Relaxed point defects in Ba7SrTi8O24 (I4mm)

Each is one defect in a periodic cell, named by the atoms that it adds and removes. Nearby atoms may have rearranged, and its site needn't be the most stable one. Unless it was free, the lattice is the bulk crystal's, which may come from another functional.

O in place of one Sr atom (Ba14O49SrTi16, charge -2), loosely relaxed in r2SCAN:
80
Lattice="3.9641 -3.9641 8.1753 -3.9641 3.9641 8.1753 -7.9283 -7.9283 0" pbc="T T T"
Ti -1.98 -1.987 2.003
Ti -5.936 -5.934 2.062
O -5.902 -5.891 3.91
O -2.006 -2.016 3.88
Sr -3.944 -3.943 4.049
Ba -0.013 0.011 3.99
O -5.897 -3.947 5.95
O -3.954 -9.804 6.037
O -5.934 -7.871 5.979
O -7.88 -5.911 5.965
O -3.93 -5.902 5.951
O -1.982 -3.947 5.951
O -3.958 -1.997 5.952
O 0.01 -1.961 5.973
O -1.943 -0.006 5.972
Ti -5.915 -9.758 6.128
Ti -2.022 -5.956 6.095
Ti -5.99 -5.885 6.109
Ti -5.942 -1.988 6.103
Ti -1.963 -1.983 6.098
O -3.91 1.862 6.103
Ti -2.076 2.006 6.111
O 2.041 -3.817 6.336
O -5.956 -9.827 7.974
O -9.877 -5.94 7.972
O -5.943 -5.922 7.957
O -1.968 -5.949 7.954
O -5.938 -1.991 7.965
O -1.982 -1.987 7.956
Ba -3.943 -7.902 8.138
Ba -7.944 -3.952 8.124
Ba -3.963 -3.972 8.118
Ba -0.004 -3.974 8.109
Ba -3.951 -0.005 8.119
Ba -0.027 0.025 8.122
Ba -11.865 -3.965 8.169
O -1.971 -4.024 10.005
O 0.003 -2.021 10.023
O -3.958 -9.89 10.107
O -5.929 -7.917 10.055
O -1.96 -7.928 10.081
O -3.969 -5.958 10.103
O 0.006 -5.979 10.085
O -7.932 -5.913 10.058
O -5.962 -3.963 10.104
O 1.977 -3.96 10.093
O -9.891 -3.936 10.112
O -7.921 -1.954 10.082
O -3.981 -1.994 10.065
O -5.952 -0.013 10.087
O -2.006 -0.003 10.088
O -3.953 1.976 10.099
Ti -1.972 -5.947 10.22
Ti -5.944 -1.976 10.217
Ti -1.939 -1.973 10.222
Ti -6.007 -9.846 10.275
Ti -6.004 -5.991 10.286
Ti -1.933 1.921 10.301
O -2.021 -2.256 11.967
O -5.941 -9.912 12.092
O -1.941 -5.971 12.074
O -9.933 -5.878 12.113
O -5.942 -5.928 12.102
O -5.962 -1.944 12.076
Ba -3.998 -7.914 12.192
Ba -7.92 -3.965 12.182
Ba -3.983 -3.996 12.172
Ba 0.028 -3.966 12.183
Ba -3.961 0.009 12.177
O -1.59 -0.453 13.234
O -3.939 -5.954 14.149
O -5.911 -3.917 14.142
O -3.888 -1.929 14.139
O -5.936 -7.911 14.218
O -1.968 -3.97 14.16
Ti -6.013 -6.011 14.269
Ti -1.97 -2.03 14.257
O -5.945 -5.932 16.142
O -1.974 -2.017 16.196
Ba -3.967 -3.971 16.262

O in place of one Sr atom (Ba14O49SrTi16, charge -4), loosely relaxed in r2SCAN:
80
Lattice="3.9641 -3.9641 8.1753 -3.9641 3.9641 8.1753 -7.9283 -7.9283 0" pbc="T T T"
Ti -1.981 -2.024 1.879
O -5.914 -7.853 2.001
Ti -5.939 -5.945 2.056
O -5.86 -5.844 3.911
Sr -3.944 -3.983 4.024
O -2.004 -1.985 4.024
Ba -0.026 0.019 4.011
O -5.955 -9.878 4.08
Ti -2.422 2.105 5.698
O -3.951 -5.869 5.946
Ti 2.023 -2.044 5.928
O -2.11 0.194 5.926
O -5.908 -7.892 6.007
O -7.813 -5.884 5.964
O -5.895 -3.884 5.958
O -2.024 -3.912 5.97
O -3.973 -1.97 5.955
Ti -2.009 -2.024 5.992
O -0.003 -1.936 6.016
Ti -5.97 -5.969 6.105
Ti -1.956 -5.978 6.091
Ti -5.94 -2.014 6.07
O -3.95 2.03 6.846
O -5.955 -1.946 7.946
O -5.935 -5.906 7.988
O -1.995 -5.938 7.996
Ba 0.02 -3.978 8.026
O -1.998 -1.946 7.953
Ba -0.052 0.025 8.003
O -5.944 -9.878 8.087
Ba -3.982 -7.913 8.092
Ba -7.949 -3.985 8.074
Ba -3.967 -3.973 8.099
Ba -3.957 -0.072 8.111
Ba -3.963 -11.782 8.218
O 1.899 -5.93 8.249
O -9.799 -5.905 8.307
O -5.926 -7.882 10.035
O -1.975 -3.943 10.041
O -4.008 -1.985 10.046
O -0.016 -1.998 10.017
O -3.874 -9.82 10.081
O -1.933 -7.883 10.069
O -0.015 -5.966 10.131
O -7.889 -5.89 10.147
O -3.939 -5.928 10.098
O -5.958 -3.924 10.097
O 1.991 -3.909 10.123
Ti 1.879 -1.957 10.102
O -7.905 -1.917 10.057
O -2.01 -0.007 10.094
Ti -1.967 1.903 10.088
Ti -2.002 -5.991 10.179
Ti -5.965 -2.013 10.216
Ti -1.969 -1.978 10.175
O -5.95 0.016 10.153
O -3.946 2.005 10.181
Ti -6.035 -6.029 10.273
O -5.755 -9.89 11.995
Ba 0.011 -4.093 12.026
O -2.201 -2.027 11.995
O -1.972 -5.956 12.077
O -5.913 -5.919 12.119
O -5.997 -1.949 12.079
Ba -3.985 -7.926 12.179
Ba -7.944 -3.991 12.187
Ba -3.964 -3.964 12.19
Ba -3.952 0.014 12.17
O -0.032 -1.616 12.837
Ti -1.542 -1.879 13.94
O -3.93 -5.894 14.142
O -1.845 -3.808 14.095
O -4.069 -1.936 14.136
O -5.931 -7.914 14.215
O -7.913 -5.897 14.245
O -5.969 -3.946 14.153
O -1.983 0.004 14.238
Ti -6.005 -5.997 14.257
O -5.904 -5.919 16.131
Ba -3.918 -3.921 16.2

O in place of one Sr atom (Ba14O49SrTi16, charge -1, atomic moments summing to 0.9 μB), loosely relaxed in r2SCAN:
80
Lattice="3.9641 -3.9641 8.1753 -3.9641 3.9641 8.1753 -7.9283 -7.9283 0" pbc="T T T"
Ti -1.985 -1.985 2.031
Ti -5.945 -5.93 2.06
O -5.904 -5.884 3.907
O -2.004 -2.018 3.889
Ba -7.947 -7.9 3.984
Sr -3.95 -3.952 4.035
O -3.93 -5.881 5.948
O -5.883 -3.939 5.943
O -1.967 -3.938 5.947
O -3.963 -9.811 6.033
O -5.93 -7.84 5.975
O -7.883 -5.901 5.971
O -3.931 -1.99 5.954
O 0.057 -1.978 5.97
O -1.919 -0.002 5.974
Ti -5.964 -9.683 6.115
Ti -2.03 -5.972 6.098
Ti -5.989 -5.864 6.114
O 2.022 -3.829 6.112
Ti -5.993 -2.023 6.11
Ti -2.023 -2.015 6.104
O -3.912 1.839 6.103
Ti -2.045 1.973 6.123
O -5.952 -9.867 7.951
O -9.882 -5.95 7.978
O -5.944 -5.91 7.952
O -1.969 -5.946 7.957
O -5.945 -1.999 7.965
O -1.976 -1.983 7.961
Ba -3.946 -7.9 8.142
Ba -7.969 -3.954 8.134
Ba -3.957 -3.977 8.134
Ba -0.019 -3.98 8.11
Ba -3.957 -0.015 8.13
Ba -0.033 0.03 8.137
Ba -11.873 -3.964 8.169
O -1.967 -4.011 10.042
O -0.001 -2.015 10.04
O -3.964 -9.895 10.102
O -5.932 -7.918 10.056
O -1.967 -7.927 10.097
O -3.96 -5.953 10.112
O 0.007 -5.979 10.088
O -7.931 -5.917 10.071
O -9.909 -3.952 10.11
O -5.964 -3.961 10.11
O 1.973 -3.973 10.09
O -7.931 -1.958 10.093
O -3.991 -1.994 10.065
O -5.955 -0.007 10.088
O -2.015 -0.009 10.089
O -3.961 1.976 10.099
Ti -1.974 -5.946 10.235
Ti -5.946 -1.971 10.222
Ti -1.94 -1.963 10.216
Ti -6.006 -9.843 10.279
Ti -6.006 -5.982 10.284
Ti -1.935 1.936 10.3
O -2.058 -2.169 11.996
O -1.934 -5.974 12.088
O -9.934 -5.894 12.117
O -5.944 -5.928 12.103
O 1.987 -1.989 12.089
O -5.969 -1.928 12.079
Ba -4.014 -7.924 12.19
Ba -7.923 -3.953 12.176
Ba -3.987 -3.984 12.169
Ba 0.016 -3.955 12.174
Ba -3.964 -0.001 12.158
O -1.243 -0.435 13.288
O -3.919 -5.952 14.15
O -5.912 -3.911 14.143
O -3.878 -1.921 14.129
O -5.934 -7.913 14.221
O -1.969 -3.978 14.167
Ti -6.067 -6.039 14.261
Ti -1.98 -2.126 14.275
O -5.955 -5.93 16.139
O -1.972 -1.999 16.145
Ba -3.994 -3.984 16.283

O in place of one Ti atom (Ba14O49Sr2Ti15, charge -2), loosely relaxed in r2SCAN:
80
Lattice="3.9641 -3.9641 8.1753 -3.9641 3.9641 8.1753 -7.9283 -7.9283 0" pbc="T T T"
Ti -5.874 -5.884 1.941
Ti -2.056 -2.056 2.044
O -5.936 -5.934 3.861
O -2.001 -2 3.899
Ba -7.917 -7.919 4.001
Sr -3.978 -3.979 4.056
O -5.933 -7.962 5.916
O -7.965 -5.933 5.912
Ti -5.93 -5.934 5.935
O -3.925 -5.909 5.873
O -5.909 -3.924 5.875
O -1.999 -3.948 5.97
O -3.948 -1.997 5.964
O -0.003 -1.985 5.986
O -1.988 0.001 5.991
Ti -5.928 -9.9 6.123
O -1.999 -7.897 6.09
Ti -9.898 -5.93 6.121
Ti -2.005 -5.947 6.094
O -7.898 -1.997 6.087
Ti -5.944 -2.009 6.094
Ti -2.007 -2.009 6.117
O -5.903 -5.899 7.684
O -5.981 -9.856 8.025
O -9.861 -5.977 8.027
O -1.964 -5.903 7.967
O -5.904 -1.962 7.965
O -1.997 -1.994 7.969
Ba -0.004 -0.006 8.045
Ba -7.851 -4.014 8.149
Ba -0.017 -3.961 8.087
Ba -3.964 -0.022 8.087
Ba -4.014 -7.858 8.151
Ba -4.022 -4.018 8.182
O -6.564 -6.574 9.874
O -0.018 -1.986 10.048
O -4.048 -9.832 10.102
O -1.908 -7.919 10.12
O -3.761 -5.962 10.088
O 0.064 -5.932 10.065
O -9.832 -4.041 10.103
O -1.945 -3.93 10.119
O 1.987 -3.93 10.091
O -5.962 -3.759 10.089
O -7.92 -1.907 10.119
O -3.933 -1.942 10.116
O -1.988 -0.014 10.053
O -5.933 0.066 10.064
O -3.929 1.99 10.09
Ti -2 -5.939 10.234
Ti 1.944 -2.079 10.209
Ti -5.931 -2 10.234
Ti -1.966 -1.971 10.241
Ti -2.078 1.94 10.206
O -6.169 -7.865 10.405
O -7.859 -6.166 10.39
Ba -4.03 -7.86 12.136
O -1.923 -5.945 12.119
Ba -7.857 -4.034 12.136
Ba -4.042 -4.045 12.126
O 1.91 -1.959 12.08
O -5.947 -1.921 12.118
O -1.921 -1.918 12.1
O -1.956 1.913 12.078
Ba -0.012 -3.965 12.212
Ba -3.964 -0.01 12.212
Sr -7.924 -7.92 12.332
O -5.958 -5.957 12.477
O -1.976 -3.942 14.146
O -3.946 -1.975 14.143
Ti -5.949 -5.952 14.234
O 0.007 -1.958 14.174
O -1.962 0.009 14.178
O -5.972 -7.966 14.262
O -7.968 -5.971 14.259
Ti -1.986 -1.989 14.286
Ba -3.967 -3.97 16.247
O -1.969 -1.966 16.155
Ba -7.906 -7.901 16.298
O -5.95 -5.95 16.349

O in place of one Ti atom (Ba14O49Sr2Ti15, charge -4), loosely relaxed in r2SCAN:
80
Lattice="3.9641 -3.9641 8.1753 -3.9641 3.9641 8.1753 -7.9283 -7.9283 0" pbc="T T T"
Ti -5.909 -5.94 1.954
Ti -1.973 -2.005 2.075
O -5.886 -5.899 3.892
O -1.982 -2.032 3.945
Ba -7.911 -7.929 3.99
Sr -3.98 -3.985 4.041
O 1.843 -1.998 4.064
O -5.918 -7.922 5.949
O -7.936 -5.911 5.925
O -3.904 -5.878 5.932
O -5.893 -3.914 5.904
Ti -5.954 -5.955 5.998
O -1.972 -3.941 6.009
O -3.914 -1.988 5.98
O -0.006 -2.007 6.047
Ti 1.994 -2.028 6.021
O -1.953 0.003 5.998
Ti -1.995 -5.963 6.114
Ti -5.942 -2.012 6.076
Ti -1.991 -2.044 6.142
Ti -1.966 1.942 6.104
O -5.91 -5.913 7.759
O -2.041 1.964 7.943
O -1.934 -5.914 7.99
O -1.988 -1.994 8.017
O 1.999 -2.029 7.988
O -5.886 -1.949 7.961
Ba -7.838 -8.003 8.063
Ba 0.039 -3.978 8.116
Ba -7.86 -3.904 8.057
Ba -3.942 -0.011 8.114
Ba -4.034 -7.881 8.168
Ba -4.032 -4.037 8.196
O -9.885 -1.98 8.153
O -8.038 -5.95 9.511
O -3.926 -9.95 10.123
O -5.961 -8.12 10.092
O -1.92 -7.921 10.116
O 0.081 -5.97 10.084
O -3.741 -5.941 10.092
O -9.824 -3.993 10.146
O 2.015 -4.035 10.091
O -1.924 -3.935 10.113
O -5.958 -3.747 10.089
O -0.002 -2.023 10.091
O -7.901 -1.883 10.123
O -3.91 -1.941 10.12
O -1.935 0.002 10.096
O -5.9 0.052 10.055
O -3.919 1.975 10.108
Ti -5.94 -9.884 10.191
Ti -9.865 -5.982 10.225
Ti -1.967 -5.977 10.221
Ti -5.942 -1.975 10.231
Ti -1.952 -1.999 10.221
O -8.022 -6.12 10.909
Ba -4.038 -7.865 12.088
O -1.891 -5.959 12.12
Ba -4.025 -4.043 12.111
O -1.918 -1.952 12.087
O 1.949 -1.993 12.114
O -5.941 -1.902 12.129
Ba 0.033 -3.991 12.182
Ba -7.854 -3.927 12.184
Ba -3.948 -0.012 12.193
Sr 0.088 -0.157 12.26
O -5.879 -5.932 12.438
O -1.943 -3.941 14.125
O -3.924 -1.967 14.144
O 0.017 -1.974 14.118
O -1.914 -0.007 14.136
O -5.959 -7.934 14.217
Ti -5.994 -5.986 14.189
O -7.929 -5.945 14.215
O -3.888 -5.922 14.229
O -5.939 -3.905 14.249
Ti -1.967 -2.019 14.264
O -1.946 -1.989 16.122
Ba -7.906 -7.93 16.298
Ba -3.952 -3.972 16.266

O in place of one Ti atom (Ba14O49Sr2Ti15, charge -1, atomic moments summing to 0.9 μB), loosely relaxed in r2SCAN:
80
Lattice="3.9641 -3.9641 8.1753 -3.9641 3.9641 8.1753 -7.9283 -7.9283 0" pbc="T T T"
Ti -5.868 -5.885 1.941
Ti -2.077 -2.077 2.056
O -5.95 -5.946 3.881
O -2.019 -2.015 3.908
Ba -7.921 -7.925 4.018
Sr -3.987 -3.989 4.073
O -5.941 -7.977 5.913
O -7.979 -5.939 5.909
O -3.943 -5.918 5.894
O -5.918 -3.943 5.901
Ti -5.93 -5.939 5.952
O -2.007 -3.951 5.977
O -3.953 -2.003 5.973
O 0.003 -1.985 5.984
O -1.989 0.011 5.988
Ti -5.935 -9.906 6.127
Ti -1.999 -5.964 6.101
Ti -9.903 -5.941 6.13
Ti -5.956 -2.008 6.097
Ti -2.024 -2.031 6.11
O -5.978 -5.975 7.731
O -5.981 -9.865 8.041
O -9.864 -5.98 8.042
O -1.96 -5.916 7.97
O -5.915 -1.961 7.967
O -1.997 -1.991 7.967
Ba -0.024 -0.024 8.01
Ba -3.99 -7.86 8.122
Ba -7.865 -3.994 8.12
Ba -0.026 -3.975 8.078
Ba -3.974 -0.019 8.078
O -1.99 -9.917 8.175
Ba -4.037 -4.048 8.182
O -6.389 -6.386 10.047
O 0.01 -1.936 10.05
O -4.065 -9.829 10.095
O -1.908 -7.928 10.132
O -3.76 -5.963 10.093
O 0.058 -5.934 10.071
O -9.833 -4.055 10.1
O 1.988 -3.953 10.112
O -1.928 -3.92 10.116
O -5.961 -3.758 10.092
O -7.926 -1.91 10.129
O -3.923 -1.922 10.112
O -1.937 0.016 10.055
O -5.938 0.059 10.07
O -3.954 1.99 10.112
O -6.136 -7.704 10.235
O -7.705 -6.113 10.222
Ti -1.997 -5.946 10.245
Ti 1.953 -2.149 10.195
Ti -5.931 -1.997 10.247
Ti -1.965 -1.975 10.235
Ti -2.148 1.949 10.194
Ba -4.012 -7.88 12.139
O -1.914 -5.952 12.126
Ba -4.043 -4.05 12.132
Ba -7.88 -4.014 12.144
O -5.953 -1.914 12.126
O -1.919 -1.916 12.091
O 1.893 -1.899 12.053
O -1.901 1.898 12.053
Ba -0.021 -3.963 12.226
Ba -3.961 -0.015 12.226
Sr -0.032 -0.029 12.319
O -6.003 -6.002 12.457
O -3.949 -1.977 14.147
Ti -5.966 -5.978 14.219
O -1.979 -3.945 14.152
O 0.006 -1.948 14.169
O -1.957 0.009 14.176
O -5.974 -7.962 14.277
O -7.964 -5.974 14.277
O -3.94 -5.959 14.253
O -5.961 -3.939 14.255
Ti -1.987 -1.994 14.299
Ba -3.964 -3.965 16.248
O -1.969 -1.964 16.162
Ba -7.909 -7.917 16.281

O in place of one Ti atom (Ba14O49Sr2Ti15, charge -3, atomic moments summing to 0.9 μB), loosely relaxed in r2SCAN:
80
Lattice="3.9641 -3.9641 8.1753 -3.9641 3.9641 8.1753 -7.9283 -7.9283 0" pbc="T T T"
O -7.879 -6.006 1.95
O -1.934 -0.082 1.909
Ti -5.94 -5.906 1.953
Ti -2.023 -2.004 2.067
O -5.882 -5.908 3.878
O -1.986 -2.03 3.933
Ba -7.936 -7.914 4.008
Sr -3.988 -3.986 4.045
O 1.873 -1.978 4.002
O -5.923 -7.935 5.942
O -7.936 -5.913 5.918
O -3.909 -5.893 5.909
O -5.894 -3.913 5.891
Ti -5.956 -5.953 5.984
O -1.978 -3.944 6.008
O -3.92 -1.984 5.974
O -0.001 -1.997 6.034
O -1.949 -0.003 6.012
Ti -2.012 -5.967 6.108
Ti -5.938 -2.011 6.069
Ti -1.993 -2.043 6.144
Ti 1.991 -2.021 6.065
Ti -1.956 1.933 6.128
O -5.904 -5.91 7.743
O -1.941 -5.915 7.987
Ba -7.875 -3.868 8.024
O -1.98 -1.985 8.011
O 1.992 -2.034 7.971
O -5.895 -1.938 7.95
O -1.969 1.957 7.985
Ba -7.831 -7.983 8.085
Ba 0.028 -3.967 8.112
Ba -3.944 -0.012 8.105
Ba -4.032 -7.873 8.161
Ba -4.043 -4.028 8.188
O -7.854 -5.856 9.598
O -5.915 -8.138 10.058
O -1.929 -7.921 10.117
O 0.076 -5.972 10.088
O -3.75 -5.931 10.095
O -9.808 -4.022 10.143
O -1.922 -3.936 10.113
O -5.951 -3.738 10.083
O 0.01 -2.03 10.087
O -7.896 -1.868 10.118
O -3.888 -1.928 10.118
O -1.893 0.025 10.1
O -5.882 0.062 10.054
O -3.885 1.97 10.102
Ti -1.985 -5.958 10.221
Ti -5.974 -1.965 10.236
Ti -1.96 -1.994 10.226
Ti 1.958 -1.963 10.217
Ti -2.031 1.979 10.261
O -7.9 -6.343 10.81
Ba -4.051 -7.857 12.084
O -1.891 -5.95 12.116
Ba -4.04 -4.032 12.108
O 1.937 -1.982 12.128
O -5.944 -1.898 12.131
O -1.902 -1.943 12.092
Ba -7.867 -3.962 12.162
Ba 0.027 -3.976 12.197
Ba -3.958 -0.018 12.205
O -5.937 -5.938 12.417
Sr 0.066 -0.179 12.378
O -1.954 -3.941 14.126
O -3.925 -1.969 14.149
O -1.918 -0.006 14.122
O -5.964 -7.94 14.228
O -7.941 -5.954 14.216
Ti -5.994 -5.978 14.186
O -3.913 -5.924 14.207
O -5.942 -3.917 14.241
O 0.031 -1.98 14.165
Ti -1.992 -2.024 14.274
O -1.96 -1.99 16.13
Ba -7.913 -7.929 16.292
O -5.933 -5.947 16.318
Ba -3.967 -3.978 16.263

Ba in place of one O atom (Ba15O47Sr2Ti16, charge +4), loosely relaxed in r2SCAN:
80
Lattice="3.9641 -3.9641 8.1753 -3.9641 3.9641 8.1753 -7.9283 -7.9283 0" pbc="T T T"
O -5.874 -5.917 0.06
O -5.936 -7.876 2.009
Ti -6.03 -5.919 2.038
Ti -1.913 -1.925 2.093
O -2.014 -2.007 3.946
Ba -4.112 -7.523 4.005
O -5.973 -5.826 3.979
Ba -0.008 0.007 4.029
Sr -3.922 -3.852 4.058
Ti -5.995 -5.815 5.935
O -5.933 -7.965 5.973
O -7.909 -5.912 5.992
O -3.958 -5.879 5.954
O -5.942 -3.958 5.979
O -1.987 -3.977 5.985
O -3.981 -2.016 5.985
O -0.002 -2.001 5.962
O -1.976 0.003 5.985
Ti -5.868 -9.865 6.142
Ti -9.966 -5.889 6.123
Ti -1.993 -5.84 6.107
Ti -1.909 -1.913 6.091
Ti -5.873 -1.926 6.163
O -5.871 -5.917 7.889
O -5.953 -9.893 8.002
Ba -3.928 -7.934 8.036
O -1.995 -5.985 7.95
O -9.922 -5.902 7.953
Ba -3.897 -3.899 8.015
O -5.959 -2.012 8.016
O -1.969 -1.969 7.984
Ba 0.017 -3.937 8.118
Ba -3.938 0.034 8.125
Ba -0.023 -0.017 8.063
Ba 0.046 -7.864 8.186
Ba -7.918 -3.963 8.161
Ba 3.934 -3.983 8.163
Ti -5.763 -5.92 9.643
O -7.926 -5.974 9.959
O -1.987 -3.981 10.026
O -3.98 -2.02 10.032
O -3.945 -9.855 10.124
O -1.961 -7.906 10.133
O -5.963 -7.827 10.134
O -3.984 -5.965 10.105
O 0.006 -5.954 10.133
Ti -2.096 -2.068 10.104
O 0.009 -1.964 10.116
O -7.883 -1.929 10.149
O -5.931 0.004 10.134
O -1.974 -0.012 10.125
Ti -1.886 -5.973 10.24
O -5.986 -4.155 10.243
O 1.992 -3.94 10.151
Ti -5.987 -1.857 10.241
Ti 1.895 -1.937 10.245
O -3.946 1.99 10.181
Ti -9.809 -6.011 10.266
O -2.096 -2.114 12.014
O -6.01 -9.807 12.093
Ba -6.744 -6.225 12.13
O -9.604 -6.04 12.111
O -1.965 -5.953 12.086
O -5.925 -1.944 12.099
Ba -3.889 -7.932 12.169
Ba -0.008 -4.009 12.209
Ba -3.93 -3.933 12.195
Sr -0.432 -0.611 12.217
Ba -3.954 0.005 12.211
O -5.982 -7.857 14.129
O -6.01 -4.159 14.061
O -4.014 -5.984 14.172
O -1.997 -3.998 14.231
O -3.975 -2.04 14.211
O -0.017 -2.019 14.173
O -1.988 -0.096 14.165
O -7.906 -6.02 14.313
Ti -2.06 -1.986 14.411
Ti -5.802 -5.929 14.655
O -1.978 -1.979 16.248

Sr in place of one O atom (Ba14O47Sr3Ti16, charge +4), loosely relaxed in r2SCAN:
80
Lattice="3.9641 -3.9641 8.1753 -3.9641 3.9641 8.1753 -7.9283 -7.9283 0" pbc="T T T"
Ti -5.865 -5.968 1.996
Ti -1.972 -1.955 2.114
Ba -7.465 -3.963 3.813
O -5.859 -5.949 3.907
O -2.02 -1.995 3.944
Ba -7.891 -7.908 4.015
Sr -3.884 -3.967 3.995
O -5.875 -3.971 5.948
O -2.021 -3.964 5.944
O -5.933 -7.924 5.974
O -3.949 -5.918 6.018
O -8.238 -5.649 5.951
O -3.953 -2.018 6.004
O 0.008 -2.013 6.023
O -1.981 -7.783 6.073
Ti -5.793 -5.939 6.093
Ti -5.802 -2.011 6.092
Ti 1.906 -2 6.091
O -1.975 -0.142 6.08
Ti -1.943 -5.843 6.176
Ti -1.971 -2.088 6.172
Ti -2.004 1.615 6.289
O -5.899 -9.879 7.933
O -5.978 -5.976 7.941
O -5.978 -1.988 7.917
O -1.951 -5.876 8.005
O -1.99 -2.056 8.007
Ba -7.857 -3.983 8.123
O -2.024 1.959 8.091
Ba -7.865 -7.965 8.194
Ba -4.012 -7.884 8.208
Ba -4.004 -3.986 8.165
Ba 0.069 -3.942 8.159
Ba 3.897 -3.939 8.157
Ba -7.828 0.038 8.169
Ba -4.045 -0.044 8.197
O -3.955 -9.887 10.117
O -1.87 -7.914 10.06
O -7.958 -6.001 10.128
O -3.95 -5.964 10.093
O 0.026 -5.93 10.077
O -9.906 -3.966 10.077
O -5.969 -3.97 10.085
O -1.971 -3.969 10.094
O 1.983 -3.971 10.093
O -7.911 -1.994 10.1
O -3.991 -2.019 10.089
O -0.015 -1.95 10.111
O -5.977 -0.008 10.141
O -2.056 -0.025 10.05
O -3.991 1.994 10.119
Ti -9.947 -5.892 10.16
Ti -1.898 -5.912 10.181
Ti -2.02 -2.028 10.168
Ti -5.928 -9.91 10.295
Ti -5.957 -5.923 10.278
Ti -5.961 -1.992 10.282
O -5.979 -7.934 10.371
Sr -0.631 0.004 11.914
O -1.891 -5.941 12.073
O -5.938 -5.807 12.079
O 1.987 -2.119 12.097
O -5.978 -1.972 12.113
O -2.004 -1.98 12.061
O -2.005 1.982 12.078
Ba -7.943 -3.986 12.182
Ba -3.931 -3.978 12.182
Ba -0.014 -3.943 12.177
Ba -4.022 0.001 12.154
Sr -6.092 -7.922 13.056
O -4.261 -6.255 14.115
O -7.676 -6.233 14.089
O -1.968 -3.958 14.145
O 0.224 -1.683 14.076
O -1.98 0.013 14.104
O -3.947 -1.94 14.187
Ti -2.035 -1.961 14.268
Ti -5.947 -5.576 14.475
O -1.927 -1.972 16.091
O -5.945 -5.915 16.272

Sr in place of one Ti atom (Ba14O48Sr3Ti15, charge -2), relaxed in r2SCAN:
80
Lattice="3.9641 -3.9641 8.1753 -3.9641 3.9641 8.1753 -7.9283 -7.9283 0" pbc="T T T"
O -5.945 -5.945 0.196
Ti -5.931 -5.937 2.027
Ti -1.992 -1.997 2.037
O -2.015 -2.017 3.876
O -5.919 -5.921 4.029
Ba 0.001 -0.001 4.02
Sr -3.967 -3.973 4.083
O -2.006 -7.662 5.925
O -7.66 -2.004 5.918
O -5.96 -7.932 6.021
O -7.93 -5.969 6.016
O -3.972 -5.881 6.004
O -5.882 -3.973 6.009
O -2.009 -3.918 5.957
O -3.916 -2.014 5.952
O -0.046 -1.997 5.968
O -1.995 -0.049 5.972
Ti -5.921 -5.927 6.059
Ti -1.988 -1.991 6.133
Ti 1.936 -1.989 6.142
Ti -1.984 1.932 6.144
Ti -1.972 -5.878 6.153
Ti -5.876 -1.979 6.152
O -5.94 -5.941 7.996
O -1.972 -5.91 8.034
O -5.909 -1.975 8.034
O -1.986 -1.987 8.009
O 1.966 -2.002 8.019
O -2 1.961 8.02
Ba -3.967 -7.915 8.113
Ba -7.911 -3.97 8.112
Ba -3.958 -3.962 8.135
Ba 0.001 -3.963 8.128
Ba -3.962 -0.003 8.128
Ba 0.003 -0.003 8.099
O -5.954 -7.952 10.038
O -7.95 -5.955 10.035
Ti -5.958 -5.964 10.115
O -3.941 -5.958 10.074
O 0.007 -5.961 10.059
O -1.973 -3.951 10.13
O 1.976 -3.976 10.076
O -5.954 -3.943 10.079
O -3.951 -1.974 10.125
O -0.012 -1.967 10.098
O -5.961 0.007 10.064
O -1.964 -0.012 10.104
O -3.976 1.974 10.071
O -3.987 -9.906 10.169
O -1.954 -7.908 10.177
Ti -1.959 -5.965 10.24
O -9.905 -3.987 10.171
O -7.907 -1.959 10.174
Ti -5.959 -1.965 10.239
Ti -1.966 -1.971 10.241
Ti 1.977 -1.976 10.223
Ti -1.971 1.971 10.224
O -5.99 -5.993 11.898
O -1.891 -5.962 12.076
O 1.931 -2.012 12.054
O -5.96 -1.893 12.075
O -1.946 -1.947 12.101
O -2.014 1.931 12.055
Ba -3.953 -7.947 12.195
Ba -7.942 -3.957 12.195
Ba 0.004 -3.969 12.199
Ba -3.945 -3.949 12.198
Ba -3.966 0 12.198
Sr -0.032 -0.04 12.255
O -6.028 -8.191 14.046
O -8.189 -6.039 14.034
O -1.946 -3.952 14.188
O -3.951 -1.952 14.182
O -0.036 -2.016 14.174
O -2.017 -0.038 14.179
Sr -5.946 -5.948 14.254
Ti -1.969 -1.973 14.314
O -1.983 -1.983 16.181
Ba -3.951 -3.956 16.294
Ba -0.008 -0.009 16.306
